Relaxed point defects in AgTe2NaSn (P4/nmm)

Each is one defect in a periodic cell, named by the atoms that it adds and removes. Nearby atoms may have rearranged, and its site needn't be the most stable one. Unless it was free, the lattice is the bulk crystal's, which may come from another functional.

One interstitial H atom (Ag10HNa10Sn10Te20, charge +1), relaxed in r2SCAN+rVV10:
51
Lattice="-4.4906 -8.9812 0 -8.9812 4.4906 0 4.4906 0 -13.8274" pbc="T T T"
Ag -3.315 -5.617 -13.807
Ag -1.122 -3.333 -13.821
Ag -3.299 -1.118 -13.787
Ag 1.108 -1.107 -13.81
Ag -1.102 1.083 -13.823
Te -7.779 -3.362 -12.297
Te -3.291 -3.377 -11.868
Te 1.152 -3.339 -11.889
Te -3.34 1.099 -11.905
Te 1.155 1.12 -11.918
Na -5.563 -5.638 -11.501
Na -1.092 -5.606 -11.478
Na -5.582 -1.098 -11.51
Na -5.605 3.369 -11.478
Na -1.081 -1.108 -11.44
H -8.027 -3.431 -10.542
Sn -3.454 -3.353 -8.466
Sn -3.441 1.134 -8.462
Sn -3.451 -7.861 -8.436
Te -5.708 -5.609 -8.421
Te -1.179 -5.631 -8.401
Sn 1.033 -3.36 -8.447
Te -5.698 -1.157 -8.435
Te -1.198 -1.137 -8.398
Te -5.685 3.368 -8.41
Sn -7.943 -3.367 -8.349
Te -3.446 -7.86 -5.401
Sn -5.622 -5.653 -5.379
Sn -1.186 -5.609 -5.376
Te -7.944 -3.367 -5.433
Te -3.446 -3.371 -5.429
Sn -5.629 -1.12 -5.405
Sn -1.151 -1.143 -5.374
Te -7.936 1.118 -5.417
Te -3.446 1.118 -5.425
Sn -5.659 3.321 -5.374
Na -7.777 -3.373 -2.395
Na -3.371 -3.309 -2.403
Na -7.873 1.057 -2.385
Na -3.408 1.129 -2.388
Na -3.361 -7.87 -2.33
Te -5.617 -5.602 -1.878
Te -5.622 -1.115 -1.871
Te -1.145 -1.118 -1.871
Te -10.119 -5.609 -1.822
Te -10.116 -1.136 -1.795
Ag -5.796 -7.861 -0.076
Ag -3.414 -5.305 -0.071
Ag -9.721 -3.39 -0.073
Ag -10.121 1.15 -0.005
Ag -7.893 3.121 -0.047

One interstitial H atom (Ag10HNa10Sn10Te20, charge -1), loosely relaxed in r2SCAN+rVV10:
51
Lattice="-4.4906 -8.9812 0 -8.9812 4.4906 0 4.4906 0 -13.8274" pbc="T T T"
Ag 1.145 -1.136 -13.797
Ag -3.44 -1.046 -13.809
Ag -1.169 1.171 -13.803
Te -7.956 -3.364 -12.371
Te -3.259 -3.388 -12.07
Te 1.197 -3.382 -11.902
Te -3.372 1.117 -11.886
Te 1.087 1.138 -11.934
Na -1.087 -5.663 -11.533
Na -1.092 -1.127 -11.501
Na -5.591 3.428 -11.504
Na -5.639 -5.463 -11.423
Na -5.61 -1.304 -11.399
H -5.885 -3.413 -10.218
Sn -7.323 -3.4 -9.03
Te -1.181 -5.586 -8.471
Sn -3.307 -3.434 -8.517
Sn -3.291 -7.923 -8.417
Te -1.171 -1.129 -8.441
Sn -3.339 1.13 -8.42
Sn -7.811 1.185 -8.441
Te -5.623 3.353 -8.447
Te -5.57 -5.753 -8.325
Te -5.659 -0.996 -8.323
Te -3.432 -3.354 -5.472
Sn -10.024 -1.198 -5.458
Te -3.389 -7.852 -5.371
Te -7.875 -3.363 -5.437
Sn -5.639 -1.181 -5.351
Sn -1.12 -1.158 -5.405
Te -3.416 1.139 -5.395
Te -7.911 1.17 -5.413
Sn -5.549 3.399 -5.428
Sn -5.636 -5.618 -5.299
Na -7.82 -3.331 -2.398
Na -3.372 -3.339 -2.445
Na -7.84 1.102 -2.391
Na -3.453 1.097 -2.383
Na -3.39 -7.861 -2.27
Te -10.128 -5.612 -1.918
Te -5.644 -5.593 -1.918
Te -1.173 -1.152 -1.918
Te -10.1 -1.091 -1.919
Te -5.625 -1.1 -1.789
Ag -5.843 -7.869 -0.123
Ag -3.338 -5.423 -0.086
Ag -9.976 -3.361 -0.078
Ag -7.867 3.179 -0.069
Ag -7.909 -5.647 -0.045
Ag -5.484 -3.392 -0.03
Ag -10.083 1.104 -0.008

One interstitial H atom (Ag10HNa10Sn10Te20, atomic moments summing to 0.6 μB), loosely relaxed in r2SCAN+rVV10:
51
Lattice="-4.4906 -8.9812 0 -8.9812 4.4906 0 4.4906 0 -13.8274" pbc="T T T"
Ag -1.071 -3.366 -13.819
Ag -3.351 -1.122 -13.798
Ag 1.153 -1.084 -13.809
Ag -1.115 1.127 -13.823
Te -7.834 -3.35 -12.524
Te -3.312 -3.389 -11.941
Te 1.179 -3.33 -11.921
Te -3.366 1.1 -11.935
Te 1.135 1.148 -11.93
Na -5.662 -5.564 -11.494
Na -1.037 -5.647 -11.497
Na -5.638 -1.164 -11.504
Na -1.083 -1.112 -11.469
Na -5.525 3.451 -11.48
H -7.924 -3.456 -10.212
Sn -3.453 -3.38 -8.464
Sn -3.458 -7.851 -8.393
Te -1.146 -5.662 -8.407
Te -5.724 -5.612 -8.408
Sn -7.943 -3.396 -8.353
Sn 1.035 -3.361 -8.446
Te -5.702 -1.194 -8.417
Te -1.19 -1.147 -8.42
Sn -3.46 1.13 -8.446
Te -5.678 3.376 -8.405
Te -3.441 -7.859 -5.367
Te -3.44 -3.382 -5.434
Sn -5.653 -1.174 -5.386
Sn -1.147 -1.146 -5.35
Te -7.93 1.116 -5.428
Te -3.454 1.101 -5.433
Sn -1.128 -5.668 -5.336
Sn -5.678 -5.61 -5.324
Sn -5.628 3.364 -5.334
Te -7.925 -3.377 -5.238
Na -3.373 -3.305 -2.409
Na -7.855 1.061 -2.398
Na -3.406 1.13 -2.405
Na -3.348 -7.841 -2.255
Na -7.791 -3.349 -2.288
Te -10.1 -5.635 -1.912
Te -5.631 -5.574 -1.922
Te -10.085 -1.085 -1.893
Te -1.159 -1.129 -1.938
Te -5.608 -1.106 -1.827
Ag -5.832 -7.852 -0.142
Ag -3.374 -5.342 -0.112
Ag -9.841 -3.381 -0.106
Ag -7.865 3.135 -0.111
Ag -7.85 -5.616 -0.005
Ag -10.104 1.146 -0.028
